Relaxed point defects in Mn4Si3Ge (R3)

Each is one defect in a periodic cell, named by the atoms that it adds and removes. Nearby atoms may have rearranged, and its site needn't be the most stable one. Unless it was free, the lattice is the bulk crystal's, which may come from another functional.

One Mn vacancy (Ge9Mn35Si27, net moment 71.4 μB), relaxed in r2SCAN:
71
Lattice="3.2441 -5.619 -8.0351 3.2441 5.619 -8.0351 6.4883 0 8.0351" pbc="T T T"
Mn 6.494 0.015 -14.928
Si 5.884 -1.504 -12.963
Si 8.089 0.232 -12.954
Si 5.505 1.249 -12.951
Mn 7.373 -1.359 -11.089
Mn 4.861 -0.082 -11.094
Mn 7.209 1.465 -11.089
Si 5.481 -2.478 -10.309
Si 9.126 0.379 -10.293
Si 4.836 2.124 -10.324
Ge 6.476 0.006 -9.273
Mn 4.879 -3.827 -8.438
Mn 7.223 -2.288 -8.43
Mn 4.11 0.504 -8.422
Mn 10.616 0.532 -8.419
Mn 8.118 1.794 -8.421
Mn 3.984 3.326 -8.433
Si 4.809 -1.644 -7.589
Si 8.733 -0.578 -7.602
Si 5.888 2.25 -7.624
Mn 6.472 0.005 -6.9
Ge 6.491 -3.739 -6.603
Ge 3.267 1.862 -6.592
Ge 9.781 1.938 -6.585
Mn 7.379 2.404 -5.756
Mn 4.129 -3.232 -5.74
Mn 8.12 -1.95 -5.739
Mn 3.996 -0.451 -5.713
Mn 10.465 -0.401 -5.738
Mn 4.867 3.67 -5.742
Si 5.885 -1.508 -4.933
Si 8.083 0.241 -4.94
Si 5.476 1.276 -4.944
Mn 6.485 -3.747 -4.227
Mn 3.219 1.848 -4.22
Mn 9.72 1.88 -4.215
Ge 3.077 -1.856 -4.013
Ge 9.743 -1.876 -3.92
Ge 6.504 3.751 -3.917
Mn 7.38 -1.355 -3.069
Mn 4.853 -0.1 -3.069
Mn 7.22 1.452 -3.072
Si 8.091 -3.505 -2.27
Si 5.478 -2.457 -2.28
Si 2.628 0.352 -2.26
Si 4.842 2.099 -2.266
Si 8.719 3.154 -2.258
Si 9.119 0.383 -2.244
Mn 3.252 -1.88 -1.567
Mn 9.734 -1.853 -1.529
Mn 6.481 3.75 -1.535
Ge 6.495 0.01 -1.247
Mn 7.235 -2.285 -0.399
Mn 4.127 0.515 -0.385
Mn 8.119 1.793 -0.378
Si 9.146 -3.367 0.405
Si 4.888 -1.637 0.422
Si 2.25 -0.608 0.411
Si 5.884 2.24 0.435
Si 8.09 3.986 0.43
Si 8.725 -0.641 0.587
Mn 6.508 0.002 1.103
Mn 3.987 -0.439 2.282
Mn 7.395 2.356 2.295
Si 8.087 0.051 3.014
Si 6 -1.448 3.053
Si 5.487 1.264 3.07
Mn 7.231 1.424 4.922
Mn 7.32 -1.363 4.964
Mn 4.863 -0.071 4.96
Ge 6.49 0.013 6.787

One Ge vacancy (Ge8Mn36Si27, net moment 77.8 μB), relaxed in r2SCAN:
71
Lattice="3.2441 -5.619 -8.0351 3.2441 5.619 -8.0351 6.4883 0 8.0351" pbc="T T T"
Mn 6.488 0 -14.929
Si 5.888 -1.495 -12.966
Si 8.083 0.227 -12.966
Si 5.494 1.268 -12.966
Mn 7.396 -1.332 -11.07
Mn 4.881 -0.12 -11.07
Mn 7.188 1.452 -11.07
Si 5.495 -2.423 -10.247
Si 9.083 0.352 -10.247
Si 4.886 2.071 -10.247
Mn 4.872 -3.847 -8.42
Mn 7.183 -2.26 -8.429
Mn 4.184 0.528 -8.429
Mn 10.628 0.524 -8.42
Mn 8.098 1.732 -8.429
Mn 3.964 3.323 -8.42
Si 4.875 -1.622 -7.674
Si 8.7 -0.587 -7.674
Si 5.89 2.209 -7.674
Mn 6.488 0 -6.91
Ge 6.497 -3.756 -6.596
Ge 3.231 1.87 -6.596
Ge 9.737 1.886 -6.596
Mn 4.139 -3.227 -5.765
Mn 8.115 -1.955 -5.752
Mn 3.982 -0.431 -5.752
Mn 10.458 -0.421 -5.765
Mn 7.369 2.386 -5.752
Mn 4.868 3.648 -5.765
Si 5.881 -1.516 -4.943
Si 8.105 0.232 -4.943
Si 5.479 1.284 -4.943
Mn 6.475 -3.757 -4.214
Mn 3.242 1.89 -4.214
Mn 9.748 1.867 -4.214
Ge 3.248 -1.859 -3.928
Ge 9.718 -1.877 -3.928
Ge 6.498 3.736 -3.928
Mn 7.364 -1.363 -3.075
Mn 4.87 -0.077 -3.075
Mn 7.23 1.44 -3.075
Si 8.081 -3.516 -2.254
Si 5.486 -2.482 -2.253
Si 2.647 0.378 -2.254
Si 9.138 0.373 -2.253
Si 4.84 2.108 -2.253
Si 8.737 3.138 -2.254
Mn 3.253 -1.864 -1.549
Mn 9.721 -1.869 -1.549
Mn 6.491 3.734 -1.549
Ge 6.488 0 -1.244
Mn 7.23 -2.295 -0.385
Mn 4.13 0.505 -0.385
Mn 8.105 1.79 -0.385
Si 9.143 -3.362 0.413
Si 4.843 -1.657 0.412
Si 2.249 -0.617 0.413
Si 8.746 -0.596 0.412
Si 5.876 2.253 0.412
Si 8.073 3.98 0.413
Mn 6.488 0 1.134
Mn 8.119 -1.949 2.286
Mn 3.984 -0.438 2.286
Mn 7.361 2.387 2.286
Si 5.893 -1.505 3.102
Si 8.09 0.237 3.102
Si 5.482 1.268 3.102
Mn 7.381 -1.377 4.977
Mn 4.849 -0.085 4.977
Mn 7.234 1.462 4.977
Ge 6.488 0 6.793

One Si vacancy (Ge9Mn36Si26, net moment 77.8 μB), relaxed in r2SCAN:
71
Lattice="3.2441 -5.619 -8.0351 3.2441 5.619 -8.0351 6.4883 0 8.0351" pbc="T T T"
Mn 6.481 -0.013 -14.914
Si 5.921 -1.444 -12.956
Si 5.522 1.235 -12.988
Mn 7.395 -1.37 -11.092
Mn 4.867 -0.075 -11.096
Mn 7.181 1.44 -11.113
Si 5.485 -2.469 -10.291
Si 9.113 0.347 -10.328
Si 4.818 2.113 -10.281
Ge 6.482 -0.005 -9.271
Mn 4.862 -3.822 -8.42
Mn 7.201 -2.321 -8.39
Mn 4.12 0.525 -8.424
Mn 10.6 0.505 -8.444
Mn 8.116 1.777 -8.436
Mn 3.977 3.32 -8.42
Si 4.841 -1.622 -7.631
Si 8.725 -0.616 -7.619
Si 5.898 2.244 -7.639
Mn 6.489 0.007 -6.893
Ge 6.442 -3.817 -6.56
Ge 3.225 1.87 -6.597
Ge 9.739 1.867 -6.606
Mn 4.135 -3.21 -5.778
Mn 10.46 -0.433 -5.754
Mn 4.867 3.631 -5.757
Mn 8.103 -1.973 -5.736
Mn 3.988 -0.414 -5.743
Mn 7.378 2.387 -5.745
Si 5.891 -1.5 -4.931
Si 8.094 0.23 -4.936
Si 5.492 1.271 -4.928
Mn 6.522 -3.751 -4.187
Mn 3.24 1.874 -4.214
Mn 9.746 1.869 -4.228
Ge 3.243 -1.865 -3.922
Ge 9.74 -1.866 -3.919
Ge 6.447 3.838 -3.939
Mn 7.376 -1.352 -3.055
Mn 4.871 -0.09 -3.065
Mn 7.207 1.477 -3.073
Si 5.488 -2.481 -2.258
Si 9.127 0.381 -2.265
Si 8.723 3.163 -2.266
Si 8.115 -3.511 -2.246
Si 2.643 0.38 -2.241
Si 4.839 2.092 -2.234
Mn 3.24 -1.855 -1.537
Mn 9.732 -1.859 -1.547
Mn 6.483 3.733 -1.542
Ge 6.496 0 -1.243
Mn 7.231 -2.297 -0.393
Mn 4.139 0.509 -0.387
Mn 8.108 1.786 -0.393
Si 9.128 -3.374 0.408
Si 4.864 -1.654 0.395
Si 2.242 -0.58 0.45
Si 8.74 -0.605 0.419
Si 5.877 2.232 0.429
Si 8.071 3.972 0.405
Mn 6.5 -0.004 1.134
Mn 8.122 -1.963 2.288
Mn 3.994 -0.443 2.251
Mn 7.382 2.4 2.288
Si 5.895 -1.509 3.104
Si 8.094 0.23 3.102
Si 5.501 1.265 3.095
Mn 7.375 -1.35 4.975
Mn 4.879 -0.078 4.967
Mn 7.233 1.451 4.969
Ge 6.49 0.003 6.799
